Relaxed structures from a DFT study of these cases:
- a 2-atom Al cluster on Ru(0001)
- a single Al adatom on Ru(0001)
- a 3-atom Al cluster on Ru(0001)
- a 4-atom Al cluster on Ru(0001)
- a 5-atom Al cluster on Ru(0001)
- a 6-atom Al cluster on Ru(0001)

They can include metastable forms and reference structures, such as a clean host or a free molecule. Learned potentials proposed many of the starting structures, and made any amorphous part.

A slab (AlRu64), relaxed in r2SCAN+rVV10 with the first 32 atoms held:
65
Lattice="10.7864 0 0 5.3932 9.3413 0 0 0 24.9" pbc="T T F"
Ru 0 0 2
Ru 2.697 0 2
Ru 5.393 0 2
Ru 8.09 0 2
Ru 1.348 2.335 2
Ru 4.045 2.335 2
Ru 6.742 2.335 2
Ru 9.438 2.335 2
Ru 2.697 4.671 2
Ru 5.393 4.671 2
Ru 8.09 4.671 2
Ru 10.786 4.671 2
Ru 4.045 7.006 2
Ru 6.742 7.006 2
Ru 9.438 7.006 2
Ru 12.135 7.006 2
Ru 2.697 1.557 4.127
Ru 5.393 1.557 4.127
Ru 8.09 1.557 4.127
Ru 10.786 1.557 4.127
Ru 4.045 3.892 4.127
Ru 6.742 3.892 4.127
Ru 9.438 3.892 4.127
Ru 12.135 3.892 4.127
Ru 5.393 6.228 4.127
Ru 8.09 6.228 4.127
Ru 10.786 6.228 4.127
Ru 13.483 6.228 4.127
Ru 6.742 8.563 4.127
Ru 9.438 8.563 4.127
Ru 12.135 8.563 4.127
Ru 14.831 8.563 4.127
Ru 0 -0.001 6.247
Ru 2.696 0 6.248
Ru 8.089 0 6.248
Ru 1.349 2.336 6.247
Ru 4.05 2.33 6.24
Ru 6.736 2.33 6.24
Ru 9.437 2.336 6.247
Ru 8.092 4.678 6.24
Ru 10.786 4.671 6.248
Ru 13.481 4.678 6.24
Ru 6.748 7.004 6.24
Ru 14.824 7.004 6.24
Ru 5.393 4.671 6.26
Ru 9.443 7.009 6.264
Ru 12.129 7.009 6.264
Ru 10.786 9.335 6.264
Ru 5.393 1.549 8.31
Ru 2.698 1.559 8.306
Ru 8.089 1.558 8.306
Ru 10.787 1.557 8.3
Ru 3.958 3.842 8.331
Ru 6.829 3.842 8.331
Ru 9.436 3.893 8.306
Ru 12.137 3.893 8.305
Ru 8.097 6.232 8.31
Ru 10.786 6.219 8.308
Ru 13.476 6.232 8.31
Ru 5.393 6.329 8.331
Ru 6.741 8.561 8.306
Ru 9.431 8.567 8.308
Ru 12.142 8.567 8.308
Ru 14.832 8.562 8.306
Al 5.394 4.671 10.142

A slab (AlRu64), relaxed in RPBE with the first 32 atoms held:
65
Lattice="10.9376 0 0 5.4688 9.4723 0 0 0 25.2491" pbc="T T F"
Ru 0 0 2.028
Ru 2.735 0 2.028
Ru 5.469 0 2.028
Ru 8.203 0 2.028
Ru 1.367 2.368 2.028
Ru 4.102 2.368 2.028
Ru 6.837 2.368 2.028
Ru 9.57 2.368 2.028
Ru 2.735 4.737 2.028
Ru 5.469 4.737 2.028
Ru 8.203 4.737 2.028
Ru 10.937 4.737 2.028
Ru 4.102 7.104 2.028
Ru 6.836 7.104 2.028
Ru 9.57 7.104 2.028
Ru 12.305 7.104 2.028
Ru 2.735 1.579 4.185
Ru 5.469 1.579 4.185
Ru 8.203 1.579 4.185
Ru 10.937 1.579 4.185
Ru 4.102 3.947 4.185
Ru 6.836 3.947 4.185
Ru 9.57 3.947 4.185
Ru 12.305 3.947 4.185
Ru 5.469 6.315 4.185
Ru 8.203 6.315 4.185
Ru 10.937 6.315 4.185
Ru 13.672 6.315 4.185
Ru 6.837 8.683 4.185
Ru 9.57 8.683 4.185
Ru 12.305 8.683 4.185
Ru 15.039 8.683 4.185
Ru 0 -0.001 6.334
Ru 2.735 0 6.335
Ru 8.203 0 6.335
Ru 1.368 2.369 6.334
Ru 4.106 2.363 6.327
Ru 6.831 2.363 6.327
Ru 9.57 2.369 6.334
Ru 5.469 4.736 6.345
Ru 8.205 4.743 6.327
Ru 10.938 4.736 6.334
Ru 13.67 4.743 6.327
Ru 6.843 7.103 6.327
Ru 15.032 7.103 6.327
Ru 9.576 7.107 6.351
Ru 12.299 7.107 6.351
Ru 10.938 9.466 6.351
Ru 2.736 1.581 8.418
Ru 5.469 1.57 8.424
Ru 8.202 1.581 8.419
Ru 10.938 1.579 8.413
Ru 4.014 3.897 8.447
Ru 6.923 3.896 8.447
Ru 9.568 3.948 8.418
Ru 12.307 3.948 8.418
Ru 8.211 6.319 8.424
Ru 10.938 6.306 8.421
Ru 13.664 6.319 8.424
Ru 5.469 6.416 8.447
Ru 6.835 8.681 8.418
Ru 9.562 8.688 8.421
Ru 12.313 8.688 8.421
Ru 15.04 8.681 8.418
Al 5.469 4.736 10.293

A slab (AlRu64), relaxed in PBEsol with the first 32 atoms held:
65
Lattice="10.7644 0 0 5.3822 9.3222 0 0 0 24.8492" pbc="T T F"
Ru 0 0 1.996
Ru 2.692 0 1.996
Ru 5.382 0 1.996
Ru 8.073 0 1.996
Ru 1.345 2.33 1.996
Ru 4.037 2.33 1.996
Ru 6.728 2.33 1.996
Ru 9.419 2.33 1.996
Ru 2.692 4.662 1.996
Ru 5.382 4.662 1.996
Ru 8.073 4.662 1.996
Ru 10.764 4.662 1.996
Ru 4.037 6.992 1.996
Ru 6.728 6.992 1.996
Ru 9.419 6.992 1.996
Ru 12.11 6.992 1.996
Ru 2.692 1.554 4.119
Ru 5.382 1.554 4.119
Ru 8.073 1.554 4.119
Ru 10.764 1.554 4.119
Ru 4.037 3.884 4.119
Ru 6.728 3.884 4.119
Ru 9.419 3.884 4.119
Ru 12.11 3.884 4.119
Ru 5.382 6.215 4.119
Ru 8.073 6.215 4.119
Ru 10.764 6.215 4.119
Ru 13.456 6.215 4.119
Ru 6.728 8.546 4.119
Ru 9.419 8.546 4.119
Ru 12.11 8.546 4.119
Ru 14.801 8.546 4.119
Ru 0 -0.001 6.235
Ru 2.691 0 6.235
Ru 8.073 0 6.235
Ru 1.346 2.331 6.235
Ru 4.041 2.326 6.228
Ru 6.723 2.325 6.228
Ru 9.418 2.331 6.235
Ru 5.382 4.661 6.245
Ru 8.076 4.668 6.228
Ru 10.764 4.661 6.235
Ru 13.453 4.668 6.228
Ru 6.734 6.991 6.228
Ru 14.794 6.991 6.228
Ru 9.423 6.995 6.25
Ru 12.105 6.995 6.25
Ru 10.764 9.317 6.25
Ru 5.382 1.546 8.297
Ru 2.692 1.554 8.291
Ru 8.072 1.554 8.291
Ru 10.765 1.554 8.286
Ru 3.953 3.836 8.315
Ru 6.811 3.836 8.315
Ru 9.418 3.885 8.291
Ru 12.111 3.885 8.291
Ru 8.08 6.219 8.297
Ru 10.764 6.207 8.293
Ru 13.449 6.219 8.297
Ru 5.382 6.311 8.315
Ru 6.728 8.545 8.291
Ru 9.412 8.55 8.293
Ru 12.117 8.55 8.293
Ru 14.801 8.545 8.291
Al 5.383 4.661 10.139

A slab (Al2Ru64), relaxed in r2SCAN+rVV10 with the first 32 atoms held:
66
Lattice="10.7864 0 0 5.3932 9.3413 0 0 0 24.9" pbc="T T F"
Ru 0 0 2
Ru 2.697 0 2
Ru 5.393 0 2
Ru 8.09 0 2
Ru 1.348 2.335 2
Ru 4.045 2.335 2
Ru 6.742 2.335 2
Ru 9.438 2.335 2
Ru 2.697 4.671 2
Ru 5.393 4.671 2
Ru 8.09 4.671 2
Ru 10.786 4.671 2
Ru 4.045 7.006 2
Ru 6.742 7.006 2
Ru 9.438 7.006 2
Ru 12.135 7.006 2
Ru 2.697 1.557 4.127
Ru 5.393 1.557 4.127
Ru 8.09 1.557 4.127
Ru 10.786 1.557 4.127
Ru 4.045 3.892 4.127
Ru 6.742 3.892 4.127
Ru 9.438 3.892 4.127
Ru 12.135 3.892 4.127
Ru 5.393 6.228 4.127
Ru 8.09 6.228 4.127
Ru 10.786 6.228 4.127
Ru 13.483 6.228 4.127
Ru 6.742 8.563 4.127
Ru 9.438 8.563 4.127
Ru 12.135 8.563 4.127
Ru 14.831 8.563 4.127
Ru 5.391 0.004 6.234
Ru 8.09 0.001 6.248
Ru 10.787 0.011 6.24
Ru 6.744 2.348 6.25
Ru 12.129 2.341 6.236
Ru 5.399 4.665 6.239
Ru 13.476 4.668 6.239
Ru 4.046 7.008 6.245
Ru 6.751 7.007 6.239
Ru 9.431 7 6.249
Ru 12.135 7.009 6.248
Ru 4.054 2.339 6.255
Ru 9.439 2.34 6.255
Ru 8.096 4.669 6.271
Ru 10.785 4.671 6.255
Ru 8.093 9.335 6.254
Ru 5.485 1.507 8.337
Ru 2.635 1.594 8.342
Ru 8.088 1.55 8.303
Ru 10.778 1.558 8.305
Ru 6.744 3.901 8.314
Ru 9.445 3.89 8.307
Ru 12.131 3.901 8.305
Ru 4.034 3.982 8.337
Ru 5.399 6.226 8.298
Ru 8.085 6.224 8.314
Ru 10.793 6.235 8.303
Ru 13.485 6.222 8.303
Ru 6.66 8.53 8.337
Ru 9.529 8.511 8.337
Ru 12.137 8.563 8.308
Ru 14.838 8.566 8.303
Al 4.087 2.383 10.204
Al 8.072 9.285 10.204

A slab (Al2Ru64), relaxed in RPBE with the first 32 atoms held:
66
Lattice="10.9376 0 0 5.4688 9.4723 0 0 0 25.2491" pbc="T T F"
Ru 0 0 2.028
Ru 2.735 0 2.028
Ru 5.469 0 2.028
Ru 8.203 0 2.028
Ru 1.367 2.368 2.028
Ru 4.102 2.368 2.028
Ru 6.837 2.368 2.028
Ru 9.57 2.368 2.028
Ru 2.735 4.737 2.028
Ru 5.469 4.737 2.028
Ru 8.203 4.737 2.028
Ru 10.937 4.737 2.028
Ru 4.102 7.104 2.028
Ru 6.836 7.104 2.028
Ru 9.57 7.104 2.028
Ru 12.305 7.104 2.028
Ru 2.735 1.579 4.185
Ru 5.469 1.579 4.185
Ru 8.203 1.579 4.185
Ru 10.937 1.579 4.185
Ru 4.102 3.947 4.185
Ru 6.836 3.947 4.185
Ru 9.57 3.947 4.185
Ru 12.305 3.947 4.185
Ru 5.469 6.315 4.185
Ru 8.203 6.315 4.185
Ru 10.937 6.315 4.185
Ru 13.672 6.315 4.185
Ru 6.837 8.683 4.185
Ru 9.57 8.683 4.185
Ru 12.305 8.683 4.185
Ru 15.039 8.683 4.185
Ru 5.466 0.004 6.32
Ru 8.203 0.001 6.334
Ru 10.938 0.011 6.326
Ru 4.111 2.372 6.341
Ru 6.839 2.38 6.336
Ru 9.571 2.372 6.342
Ru 12.299 2.374 6.323
Ru 5.474 4.73 6.326
Ru 10.936 4.737 6.342
Ru 13.665 4.734 6.326
Ru 4.103 7.106 6.331
Ru 6.845 7.106 6.326
Ru 9.563 7.098 6.336
Ru 12.305 7.107 6.334
Ru 8.206 9.466 6.341
Ru 8.21 4.735 6.358
Ru 8.201 1.572 8.416
Ru 10.929 1.58 8.418
Ru 9.577 3.944 8.42
Ru 6.838 3.955 8.428
Ru 12.302 3.956 8.418
Ru 5.475 6.313 8.411
Ru 8.198 6.311 8.428
Ru 10.945 6.322 8.416
Ru 13.674 6.309 8.416
Ru 12.307 8.683 8.421
Ru 15.047 8.686 8.416
Ru 5.562 1.528 8.451
Ru 2.672 1.616 8.456
Ru 4.091 4.038 8.45
Ru 6.753 8.649 8.451
Ru 9.662 8.63 8.45
Al 4.144 2.416 10.343
Al 8.185 9.415 10.344

A slab (Al2Ru64), relaxed in PBEsol with the first 32 atoms held:
66
Lattice="10.7644 0 0 5.3822 9.3222 0 0 0 24.8492" pbc="T T F"
Ru 0 0 1.996
Ru 2.692 0 1.996
Ru 5.382 0 1.996
Ru 8.073 0 1.996
Ru 1.345 2.33 1.996
Ru 4.037 2.33 1.996
Ru 6.728 2.33 1.996
Ru 9.419 2.33 1.996
Ru 2.692 4.662 1.996
Ru 5.382 4.662 1.996
Ru 8.073 4.662 1.996
Ru 10.764 4.662 1.996
Ru 4.037 6.992 1.996
Ru 6.728 6.992 1.996
Ru 9.419 6.992 1.996
Ru 12.11 6.992 1.996
Ru 2.692 1.554 4.119
Ru 5.382 1.554 4.119
Ru 8.073 1.554 4.119
Ru 10.764 1.554 4.119
Ru 4.037 3.884 4.119
Ru 6.728 3.884 4.119
Ru 9.419 3.884 4.119
Ru 12.11 3.884 4.119
Ru 5.382 6.215 4.119
Ru 8.073 6.215 4.119
Ru 10.764 6.215 4.119
Ru 13.456 6.215 4.119
Ru 6.728 8.546 4.119
Ru 9.419 8.546 4.119
Ru 12.11 8.546 4.119
Ru 14.801 8.546 4.119
Ru 5.379 0.001 6.223
Ru 8.071 0 6.236
Ru 10.762 0.008 6.228
Ru 4.042 2.333 6.237
Ru 6.729 2.34 6.237
Ru 9.418 2.332 6.244
Ru 12.102 2.334 6.226
Ru 5.385 4.655 6.228
Ru 10.762 4.66 6.243
Ru 13.447 4.658 6.228
Ru 4.036 6.992 6.233
Ru 6.734 6.991 6.229
Ru 9.411 6.985 6.237
Ru 12.109 6.993 6.236
Ru 8.073 9.316 6.237
Ru 8.076 4.659 6.257
Ru 5.463 1.506 8.317
Ru 8.071 1.546 8.289
Ru 2.635 1.586 8.323
Ru 10.754 1.554 8.293
Ru 6.729 3.892 8.301
Ru 9.424 3.881 8.291
Ru 12.104 3.893 8.293
Ru 4.025 3.967 8.317
Ru 5.386 6.212 8.286
Ru 8.067 6.209 8.301
Ru 10.77 6.22 8.289
Ru 13.455 6.21 8.289
Ru 6.649 8.514 8.318
Ru 9.5 8.498 8.317
Ru 12.111 8.544 8.295
Ru 14.805 8.547 8.289
Al 4.078 2.382 10.202
Al 8.05 9.261 10.202

A slab (Al3Ru64), relaxed in r2SCAN+rVV10 with the first 32 atoms held:
67
Lattice="10.7864 0 0 5.3932 9.3413 0 0 0 24.9" pbc="T T F"
Ru 0 0 2
Ru 2.697 0 2
Ru 5.393 0 2
Ru 8.09 0 2
Ru 1.348 2.335 2
Ru 4.045 2.335 2
Ru 6.742 2.335 2
Ru 9.438 2.335 2
Ru 2.697 4.671 2
Ru 5.393 4.671 2
Ru 8.09 4.671 2
Ru 10.786 4.671 2
Ru 4.045 7.006 2
Ru 6.742 7.006 2
Ru 9.438 7.006 2
Ru 12.135 7.006 2
Ru 2.697 1.557 4.127
Ru 5.393 1.557 4.127
Ru 8.09 1.557 4.127
Ru 10.786 1.557 4.127
Ru 4.045 3.892 4.127
Ru 6.742 3.892 4.127
Ru 9.438 3.892 4.127
Ru 12.135 3.892 4.127
Ru 5.393 6.228 4.127
Ru 8.09 6.228 4.127
Ru 10.786 6.228 4.127
Ru 13.483 6.228 4.127
Ru 6.742 8.563 4.127
Ru 9.438 8.563 4.127
Ru 12.135 8.563 4.127
Ru 14.831 8.563 4.127
Ru 0.003 0.002 6.248
Ru 2.709 0.006 6.247
Ru 8.083 0.006 6.247
Ru 1.359 2.343 6.247
Ru 9.433 2.343 6.247
Ru 8.109 4.682 6.223
Ru 13.47 4.682 6.223
Ru 4.047 6.997 6.247
Ru 6.745 6.998 6.247
Ru 10.789 9.325 6.223
Ru 4.041 2.333 6.252
Ru 6.753 2.333 6.252
Ru 5.396 4.682 6.252
Ru 10.789 4.677 6.262
Ru 9.445 7.005 6.262
Ru 12.133 7.006 6.262
Ru 5.396 1.502 8.331
Ru 10.789 1.566 8.304
Ru 3.999 3.922 8.331
Ru 6.792 3.922 8.332
Ru 9.447 3.895 8.306
Ru 12.13 3.894 8.305
Ru 8.096 6.235 8.306
Ru 10.789 6.229 8.308
Ru 13.482 6.235 8.305
Ru 6.75 8.561 8.304
Ru 9.438 8.558 8.305
Ru 12.14 8.559 8.306
Ru 14.827 8.561 8.303
Ru 2.644 1.527 8.357
Ru 8.148 1.526 8.357
Ru 5.396 6.293 8.357
Al 4.028 2.326 10.285
Al 6.763 2.327 10.286
Al 5.396 4.695 10.286

A slab (Al3Ru64), relaxed in r2SCAN+rVV10 with the first 32 atoms held:
67
Lattice="10.7864 0 0 5.3932 9.3413 0 0 0 24.9" pbc="T T F"
Ru 0 0 2
Ru 2.697 0 2
Ru 5.393 0 2
Ru 8.09 0 2
Ru 1.348 2.335 2
Ru 4.045 2.335 2
Ru 6.742 2.335 2
Ru 9.438 2.335 2
Ru 2.697 4.671 2
Ru 5.393 4.671 2
Ru 8.09 4.671 2
Ru 10.786 4.671 2
Ru 4.045 7.006 2
Ru 6.742 7.006 2
Ru 9.438 7.006 2
Ru 12.135 7.006 2
Ru 2.697 1.557 4.127
Ru 5.393 1.557 4.127
Ru 8.09 1.557 4.127
Ru 10.786 1.557 4.127
Ru 4.045 3.892 4.127
Ru 6.742 3.892 4.127
Ru 9.438 3.892 4.127
Ru 12.135 3.892 4.127
Ru 5.393 6.228 4.127
Ru 8.09 6.228 4.127
Ru 10.786 6.228 4.127
Ru 13.483 6.228 4.127
Ru 6.742 8.563 4.127
Ru 9.438 8.563 4.127
Ru 12.135 8.563 4.127
Ru 14.831 8.563 4.127
Ru 2.708 0.001 6.234
Ru 5.396 0.002 6.235
Ru 8.086 0.002 6.234
Ru 10.774 0.001 6.233
Ru 6.741 2.332 6.234
Ru 5.398 4.66 6.233
Ru 8.084 4.66 6.234
Ru 6.742 7.006 6.237
Ru 9.444 7.016 6.234
Ru 14.824 7.016 6.234
Ru 4.044 2.336 6.256
Ru 9.438 2.336 6.256
Ru 12.134 2.339 6.252
Ru 10.79 4.668 6.252
Ru 13.479 4.668 6.252
Ru 12.134 7.005 6.256
Ru 2.696 1.567 8.307
Ru 5.382 1.563 8.297
Ru 8.1 1.563 8.297
Ru 10.787 1.568 8.307
Ru 4.035 3.888 8.307
Ru 6.742 3.854 8.343
Ru 9.448 3.888 8.307
Ru 12.135 3.893 8.311
Ru 5.34 6.197 8.336
Ru 8.143 6.197 8.336
Ru 10.795 6.222 8.307
Ru 13.474 6.221 8.307
Ru 6.742 8.625 8.336
Ru 9.471 8.582 8.343
Ru 12.135 8.55 8.297
Ru 14.799 8.582 8.343
Al 6.742 5.437 10.302
Al 5.383 7.791 10.302
Al 8.101 7.791 10.301

A slab (Al3Ru64), relaxed in RPBE with the first 32 atoms held:
67
Lattice="10.9376 0 0 5.4688 9.4723 0 0 0 25.2491" pbc="T T F"
Ru 0 0 2.028
Ru 2.735 0 2.028
Ru 5.469 0 2.028
Ru 8.203 0 2.028
Ru 1.367 2.368 2.028
Ru 4.102 2.368 2.028
Ru 6.837 2.368 2.028
Ru 9.57 2.368 2.028
Ru 2.735 4.737 2.028
Ru 5.469 4.737 2.028
Ru 8.203 4.737 2.028
Ru 10.937 4.737 2.028
Ru 4.102 7.104 2.028
Ru 6.836 7.104 2.028
Ru 9.57 7.104 2.028
Ru 12.305 7.104 2.028
Ru 2.735 1.579 4.185
Ru 5.469 1.579 4.185
Ru 8.203 1.579 4.185
Ru 10.937 1.579 4.185
Ru 4.102 3.947 4.185
Ru 6.836 3.947 4.185
Ru 9.57 3.947 4.185
Ru 12.305 3.947 4.185
Ru 5.469 6.315 4.185
Ru 8.203 6.315 4.185
Ru 10.937 6.315 4.185
Ru 13.672 6.315 4.185
Ru 6.837 8.683 4.185
Ru 9.57 8.683 4.185
Ru 12.305 8.683 4.185
Ru 15.039 8.683 4.185
Ru 0.003 0.002 6.335
Ru 2.747 0.006 6.334
Ru 8.197 0.007 6.333
Ru 1.379 2.376 6.333
Ru 4.098 2.366 6.338
Ru 6.847 2.365 6.339
Ru 9.565 2.376 6.334
Ru 5.472 4.748 6.339
Ru 8.223 4.748 6.309
Ru 10.94 4.743 6.348
Ru 13.659 4.747 6.309
Ru 4.104 7.096 6.333
Ru 6.84 7.096 6.333
Ru 9.577 7.104 6.349
Ru 12.303 7.104 6.349
Ru 10.94 9.455 6.309
Ru 5.471 1.524 8.445
Ru 10.941 1.588 8.417
Ru 9.58 3.949 8.419
Ru 12.3 3.949 8.418
Ru 4.055 3.977 8.445
Ru 6.887 3.977 8.445
Ru 8.21 6.322 8.419
Ru 10.94 6.316 8.421
Ru 13.671 6.322 8.418
Ru 6.845 8.681 8.417
Ru 9.57 8.678 8.418
Ru 12.31 8.679 8.419
Ru 15.035 8.681 8.417
Ru 2.681 1.548 8.471
Ru 8.262 1.548 8.471
Ru 5.471 6.382 8.47
Al 4.085 2.359 10.426
Al 6.858 2.359 10.426
Al 5.472 4.761 10.426

A slab (Al3Ru64), relaxed in PBEsol with the first 32 atoms held:
67
Lattice="10.7644 0 0 5.3822 9.3222 0 0 0 24.8492" pbc="T T F"
Ru 0 0 1.996
Ru 2.692 0 1.996
Ru 5.382 0 1.996
Ru 8.073 0 1.996
Ru 1.345 2.33 1.996
Ru 4.037 2.33 1.996
Ru 6.728 2.33 1.996
Ru 9.419 2.33 1.996
Ru 2.692 4.662 1.996
Ru 5.382 4.662 1.996
Ru 8.073 4.662 1.996
Ru 10.764 4.662 1.996
Ru 4.037 6.992 1.996
Ru 6.728 6.992 1.996
Ru 9.419 6.992 1.996
Ru 12.11 6.992 1.996
Ru 2.692 1.554 4.119
Ru 5.382 1.554 4.119
Ru 8.073 1.554 4.119
Ru 10.764 1.554 4.119
Ru 4.037 3.884 4.119
Ru 6.728 3.884 4.119
Ru 9.419 3.884 4.119
Ru 12.11 3.884 4.119
Ru 5.382 6.215 4.119
Ru 8.073 6.215 4.119
Ru 10.764 6.215 4.119
Ru 13.456 6.215 4.119
Ru 6.728 8.546 4.119
Ru 9.419 8.546 4.119
Ru 12.11 8.546 4.119
Ru 14.801 8.546 4.119
Ru -0.001 -0.001 6.236
Ru 2.698 0.002 6.234
Ru 8.064 0.002 6.234
Ru 1.351 2.336 6.234
Ru 4.029 2.326 6.237
Ru 6.733 2.326 6.237
Ru 9.411 2.336 6.234
Ru 5.381 4.667 6.237
Ru 8.087 4.669 6.212
Ru 10.764 4.663 6.249
Ru 13.44 4.669 6.212
Ru 4.034 6.983 6.234
Ru 6.728 6.983 6.234
Ru 9.42 6.99 6.25
Ru 12.107 6.99 6.249
Ru 10.764 9.304 6.213
Ru 2.636 1.522 8.335
Ru 5.381 1.502 8.315
Ru 8.126 1.522 8.334
Ru 10.763 1.561 8.291
Ru 3.991 3.91 8.315
Ru 6.771 3.91 8.314
Ru 9.426 3.884 8.293
Ru 12.101 3.884 8.293
Ru 8.077 6.221 8.293
Ru 10.763 6.214 8.292
Ru 13.45 6.221 8.293
Ru 5.381 6.276 8.334
Ru 6.734 8.541 8.291
Ru 9.414 8.538 8.293
Ru 12.112 8.538 8.293
Ru 14.793 8.541 8.291
Al 4.008 2.314 10.275
Al 6.755 2.314 10.275
Al 5.381 4.693 10.275

A slab (Al4Ru64), relaxed in r2SCAN+rVV10 with the first 32 atoms held:
68
Lattice="10.7864 0 0 5.3932 9.3413 0 0 0 24.9" pbc="T T F"
Ru 0 0 2
Ru 2.697 0 2
Ru 5.393 0 2
Ru 8.09 0 2
Ru 1.348 2.335 2
Ru 4.045 2.335 2
Ru 6.742 2.335 2
Ru 9.438 2.335 2
Ru 2.697 4.671 2
Ru 5.393 4.671 2
Ru 8.09 4.671 2
Ru 10.786 4.671 2
Ru 4.045 7.006 2
Ru 6.742 7.006 2
Ru 9.438 7.006 2
Ru 12.135 7.006 2
Ru 2.697 1.557 4.127
Ru 5.393 1.557 4.127
Ru 8.09 1.557 4.127
Ru 10.786 1.557 4.127
Ru 4.045 3.892 4.127
Ru 6.742 3.892 4.127
Ru 9.438 3.892 4.127
Ru 12.135 3.892 4.127
Ru 5.393 6.228 4.127
Ru 8.09 6.228 4.127
Ru 10.786 6.228 4.127
Ru 13.483 6.228 4.127
Ru 6.742 8.563 4.127
Ru 9.438 8.563 4.127
Ru 12.135 8.563 4.127
Ru 14.831 8.563 4.127
Ru 5.391 0 6.244
Ru 1.357 2.321 6.232
Ru 6.739 2.331 6.242
Ru 9.448 2.337 6.225
Ru 5.39 4.679 6.246
Ru 8.102 4.678 6.249
Ru 4.061 7.009 6.216
Ru 9.426 7.015 6.227
Ru 12.14 7.005 6.248
Ru 8.096 0 6.258
Ru 10.785 0.005 6.251
Ru 4.035 2.338 6.251
Ru 2.706 4.663 6.253
Ru 10.781 4.671 6.251
Ru 6.742 7.013 6.264
Ru 8.095 9.337 6.256
Ru 2.702 1.543 8.305
Ru 10.792 1.55 8.307
Ru 5.39 1.567 8.306
Ru 8.082 1.648 8.337
Ru 12.13 3.84 8.334
Ru 6.744 3.893 8.305
Ru 5.402 6.233 8.307
Ru 8.086 6.229 8.305
Ru 10.758 6.275 8.339
Ru 13.525 6.25 8.322
Ru 14.911 8.515 8.337
Ru 6.737 8.567 8.307
Ru 9.434 8.569 8.303
Ru 4.109 3.862 8.351
Ru 9.389 3.861 8.356
Ru 12.073 8.561 8.357
Al 8.099 0.069 10.219
Al 2.728 4.652 10.272
Al 10.759 4.684 10.284
Al 12.158 6.997 10.371

A slab (Al4Ru64), relaxed in r2SCAN+rVV10 with the first 32 atoms held:
68
Lattice="10.7864 0 0 5.3932 9.3413 0 0 0 24.9" pbc="T T F"
Ru 0 0 2
Ru 2.697 0 2
Ru 5.393 0 2
Ru 8.09 0 2
Ru 1.348 2.335 2
Ru 4.045 2.335 2
Ru 6.742 2.335 2
Ru 9.438 2.335 2
Ru 2.697 4.671 2
Ru 5.393 4.671 2
Ru 8.09 4.671 2
Ru 10.786 4.671 2
Ru 4.045 7.006 2
Ru 6.742 7.006 2
Ru 9.438 7.006 2
Ru 12.135 7.006 2
Ru 2.697 1.557 4.127
Ru 5.393 1.557 4.127
Ru 8.09 1.557 4.127
Ru 10.786 1.557 4.127
Ru 4.045 3.892 4.127
Ru 6.742 3.892 4.127
Ru 9.438 3.892 4.127
Ru 12.135 3.892 4.127
Ru 5.393 6.228 4.127
Ru 8.09 6.228 4.127
Ru 10.786 6.228 4.127
Ru 13.483 6.228 4.127
Ru 6.742 8.563 4.127
Ru 9.438 8.563 4.127
Ru 12.135 8.563 4.127
Ru 14.831 8.563 4.127
Ru 2.689 0.003 6.231
Ru 5.395 0.011 6.222
Ru 8.101 0.006 6.245
Ru 10.782 0.005 6.221
Ru 9.441 2.329 6.221
Ru 8.096 4.66 6.235
Ru 10.785 4.663 6.231
Ru 6.735 7.017 6.235
Ru 9.435 7.005 6.234
Ru 12.145 7.002 6.221
Ru 1.357 2.34 6.267
Ru 4.044 2.339 6.263
Ru 6.735 2.332 6.256
Ru 2.699 4.668 6.263
Ru 5.394 4.671 6.253
Ru 14.825 7.002 6.255
Ru 2.696 1.56 8.312
Ru 5.387 1.581 8.31
Ru 8.086 1.636 8.341
Ru 10.801 1.564 8.294
Ru 4.051 3.896 8.309
Ru 6.74 3.883 8.312
Ru 9.438 3.853 8.346
Ru 12.137 3.891 8.313
Ru 5.385 6.231 8.312
Ru 8.037 6.198 8.348
Ru 10.84 6.215 8.327
Ru 13.501 6.21 8.309
Ru 12.088 8.536 8.311
Ru 14.899 8.52 8.34
Ru 6.707 8.582 8.345
Ru 9.453 8.617 8.327
Al 13.417 9.3 10.201
Al 9.481 5.462 10.295
Al 8.117 7.822 10.295
Al 10.828 7.81 10.354

A slab (Al4Ru64), relaxed in r2SCAN+rVV10 with the first 32 atoms held:
68
Lattice="10.7864 0 0 5.3932 9.3413 0 0 0 24.9" pbc="T T F"
Ru 0 0 2
Ru 2.697 0 2
Ru 5.393 0 2
Ru 8.09 0 2
Ru 1.348 2.335 2
Ru 4.045 2.335 2
Ru 6.742 2.335 2
Ru 9.438 2.335 2
Ru 2.697 4.671 2
Ru 5.393 4.671 2
Ru 8.09 4.671 2
Ru 10.786 4.671 2
Ru 4.045 7.006 2
Ru 6.742 7.006 2
Ru 9.438 7.006 2
Ru 12.135 7.006 2
Ru 2.697 1.557 4.127
Ru 5.393 1.557 4.127
Ru 8.09 1.557 4.127
Ru 10.786 1.557 4.127
Ru 4.045 3.892 4.127
Ru 6.742 3.892 4.127
Ru 9.438 3.892 4.127
Ru 12.135 3.892 4.127
Ru 5.393 6.228 4.127
Ru 8.09 6.228 4.127
Ru 10.786 6.228 4.127
Ru 13.483 6.228 4.127
Ru 6.742 8.563 4.127
Ru 9.438 8.563 4.127
Ru 12.135 8.563 4.127
Ru 14.831 8.563 4.127
Ru 2.698 0.012 6.23
Ru 5.399 0.003 6.246
Ru 8.091 0.003 6.246
Ru 10.791 0.012 6.23
Ru 6.745 2.335 6.246
Ru 5.387 4.668 6.229
Ru 8.102 4.669 6.23
Ru 6.745 7.008 6.239
Ru 9.449 7.002 6.23
Ru 14.826 7.002 6.23
Ru 4.041 2.341 6.257
Ru 9.447 2.341 6.257
Ru 12.138 2.345 6.266
Ru 10.796 4.669 6.265
Ru 13.479 4.669 6.266
Ru 12.138 7 6.258
Ru 2.696 1.55 8.312
Ru 10.791 1.552 8.312
Ru 4.053 3.9 8.311
Ru 9.436 3.899 8.312
Ru 12.136 3.894 8.315
Ru 6.743 3.969 8.31
Ru 5.386 6.224 8.294
Ru 8.101 6.224 8.295
Ru 10.78 6.231 8.312
Ru 13.493 6.231 8.312
Ru 9.377 8.527 8.309
Ru 14.898 8.527 8.31
Ru 6.744 8.575 8.295
Ru 5.355 1.582 8.367
Ru 8.134 1.583 8.366
Ru 12.137 8.517 8.367
Al 6.747 2.626 10.318
Al 10.532 9.197 10.319
Al 13.739 9.202 10.318
Al 6.74 0.777 12.086
